Relaxed surfaces of In2SnTe (I-42d)

Miller indices refer to the conventional cell with roughly a = 6.6 Å, c = 13.4 Å. A slab's termination, or an adsorbate's site, needn't be the most stable one. Unless it was free, the lattice is the bulk crystal's, which may come from another functional.

A (110) slab (12 In, 6 Sn and 6 Te atoms), relaxed in r2SCAN:
24
Lattice="8.1666 0 0 -2.8202 7.6641 0 0 0 26.2135" pbc="T T F"
Sn -1.284 3.581 6.67
Te 4.076 0.086 7.294
In -1.131 6.215 7.78
In 4.414 2.932 7.908
In -0.099 3.045 9.246
Te 8.101 0.066 9.554
Sn 2.535 3.926 9.72
In 2.506 6.729 9.709
Te 6.636 3.884 11.783
Sn 4.019 0.077 11.972
In 3.833 2.877 11.978
In -1.457 6.823 12.015
Sn 8.102 0.077 14.242
In -0.251 2.877 14.235
In 2.626 6.823 14.198
Te 2.553 3.884 14.43
Sn 6.618 3.926 16.493
In -1.578 6.729 16.505
Te 4.018 0.066 16.659
In 3.984 3.045 16.967
In 0.33 2.932 18.305
In 2.953 6.215 18.434
Te -0.007 0.086 18.919
Sn 2.799 3.581 19.544

A (102) slab (20 In, 10 Sn and 10 Te atoms), relaxed in r2SCAN:
40
Lattice="6.6077 0 0 0 18.8174 0 0 0 23.9417" pbc="T T F"
Sn 3.558 7.054 6.669
Sn 3.517 11.833 6.654
Te 3.303 2.304 7.323
Te 3.286 16.501 7.277
In 2.208 9.475 7.572
In 2.099 4.916 7.828
In 1.94 13.897 7.787
In 1.847 18.774 8.088
In 4.75 11.826 9.244
In 4.625 7.116 9.336
Te 6.512 9.422 9.478
Sn 6.439 14.052 9.602
Te 6.46 4.705 9.666
In 4.92 16.397 9.682
In 4.785 2.313 9.846
Sn 6.331 18.808 9.855
Sn 3.21 7.095 11.778
In 1.529 9.35 11.92
Te 3.17 11.81 11.864
In 1.529 0.123 12.022
In 1.692 4.736 11.971
In 1.341 14.145 11.971
Te 3.17 16.48 12.078
Sn 3.21 2.378 12.164
In 4.785 7.16 14.096
Sn 6.331 9.482 14.087
Te 6.46 4.768 14.276
In 4.92 11.893 14.26
Sn 6.439 14.238 14.34
Te 6.512 0.051 14.464
In 4.625 2.357 14.606
In 4.75 16.464 14.698
In 1.847 9.516 15.853
In 2.099 4.556 16.114
In 1.94 14.393 16.154
In 2.208 18.815 16.37
Te 3.303 7.169 16.618
Te 3.286 11.789 16.665
Sn 3.558 2.419 17.273
Sn 3.517 16.457 17.288

A (211) slab (16 In, 8 Sn and 8 Te atoms), relaxed in r2SCAN with the first 12 atoms held:
32
Lattice="8.1666 0 0 0.147 12.4094 0 0 0 25.403" pbc="T T F"
Te 1.41 2.67 10.777
In 6.812 3.595 11.257
Te 0.147 10.65 11.499
In 5.549 11.647 11.8
Sn 6.903 6.221 12.22
In 4.249 7.071 12.462
Sn 5.493 1.791 12.941
In 2.839 2.569 13.362
Te 4.23 9.771 13.663
In 1.465 10.695 14.142
Te 2.82 5.341 14.384
In 8.222 6.338 14.685
Sn 8.138 11.598 6.925
Te 7.203 8.884 7.778
In 5.857 0.644 8.12
Te 5.722 3.501 8.492
In 4.554 9.085 8.77
Sn 3.981 11.695 9.441
In 1.257 12.359 9.415
In 3.293 4.491 9.565
Sn 2.817 7.228 9.989
In 8.219 7.941 10.358
Sn 1.466 0.929 15.221
In 6.966 1.789 15.35
Sn 8.115 8.953 15.788
In 5.378 9.605 16.467
Te 7.146 4.418 16.552
In 3.528 2.075 16.871
In 4.324 5.017 17.007
Te 5.563 0.076 17.307
In 2.045 8.318 17.486
Sn 4.508 7.586 18.522

A (111) slab (20 In, 10 Sn and 10 Te atoms), relaxed in r2SCAN with the first 16 atoms held:
40
Lattice="9.3447 0 0 -4.6723 14.1873 0 0 0 24.9087" pbc="T T F"
In 2.24 6.314 10.479
In 7.105 6.25 10.661
Sn 0 7.863 11.121
Te 4.672 7.863 11.121
In 4.769 2.382 11.582
In -0.096 2.319 11.764
Te 2.336 3.932 12.224
Sn 7.009 3.932 12.224
In -2.432 12.638 12.685
In 2.432 12.574 12.866
Sn 0 0 13.327
Te 4.672 0 13.327
In 0.096 8.706 13.788
In 4.576 8.643 13.969
Te -2.336 10.256 14.43
Sn 2.336 10.256 14.43
Sn 2.5 6.182 7.588
In 2.497 13.916 7.684
Te 6.948 5.574 7.874
In 4.37 4.11 8.091
In 0.274 4.459 8.065
In 4.344 9.946 8.784
Sn 5.017 1.505 8.877
Te 0.048 1.685 8.941
In 2.583 0.162 9.136
Sn -2.786 11.742 9.966
In -0.265 10.488 10.097
Te 2.25 11.9 10.066
In 7.33 4.59 14.963
In 2.393 4.861 15.011
Sn 4.951 6.098 15.077
Te 0.086 6.408 15.692
In -0.142 0.823 16.038
Sn 2.282 2.233 16.062
In 4.725 0.741 16.214
In 2.066 11.682 16.798
In -2.124 11.937 16.814
Te 7.02 2.452 16.856
Te 4.611 12.729 17.777
Sn 0.066 12.964 18.346
